Relaxed crystal structures

CdGaAsSe (P3m1), relaxed in r2SCAN:
{"group": "P3m1", "cell": {"a": 4.108, "c": 6.975}, "sites": [["Cd", "1b", "1/3", "2/3", 0], ["As", "1b", "1/3", "2/3", 0.3743], ["Ga", "1c", "2/3", "1/3", 0.4813], ["Se", "1c", "2/3", "1/3", 0.8342]]}

CdAlAsSe (P3m1), relaxed in r2SCAN:
{"group": "P3m1", "cell": {"a": 4.113, "c": 6.934}, "sites": [["Cd", "1b", "1/3", "2/3", 0], ["As", "1b", "1/3", "2/3", 0.375], ["Al", "1c", "2/3", "1/3", 0.4803], ["Se", "1c", "2/3", "1/3", 0.8306]]}

CdGaAsSe (R3m), relaxed in r2SCAN+rVV10:
{"group": "R3m", "cell": {"a": 4.095, "c": 20.777}, "sites": [["Cd", "3a", 0, 0, 0], ["As", "3a", 0, 0, 0.125], ["Ga", "3a", 0, 0, 0.4937], ["Se", "3a", 0, 0, 0.6115]]}

Cd3In2Se6 (P-3m1), relaxed in r2SCAN+rVV10:
{"group": "P-3m1", "cell": {"a": 4.185, "c": 20.6}, "sites": [["Cd", "1a", 0, 0, 0], ["Se", "2d", "1/3", "2/3", 0.0681], ["Cd", "2d", "1/3", "2/3", 0.1888], ["Se", "2d", "2/3", "1/3", 0.2473], ["In", "2d", "2/3", "1/3", 0.3706], ["Se", "2d", "1/3", "2/3", 0.4249]]}

CdZnSe2 (P3m1), relaxed in r2SCAN:
{"group": "P3m1", "cell": {"a": 4.154, "c": 6.883}, "sites": [["Cd", "1b", "1/3", "2/3", 0], ["Se", "1b", "1/3", "2/3", 0.3843], ["Zn", "1c", "2/3", "1/3", 0.493], ["Se", "1c", "2/3", "1/3", 0.8489]]}

CdZnSeS (P3m1), relaxed in r2SCAN+rVV10:
{"group": "P3m1", "cell": {"a": 4.037, "c": 13.418}, "sites": [["Cd", "1b", "1/3", "2/3", 0], ["Se", "1b", "1/3", "2/3", 0.1953], ["Zn", "1c", "2/3", "1/3", 0.2551], ["S", "1c", "2/3", "1/3", 0.4277], ["Cd", "1b", "1/3", "2/3", 0.4975], ["S", "1b", "1/3", "2/3", 0.6861], ["Zn", "1c", "2/3", "1/3", 0.7349], ["Se", "1c", "2/3", "1/3", 0.9165]]}
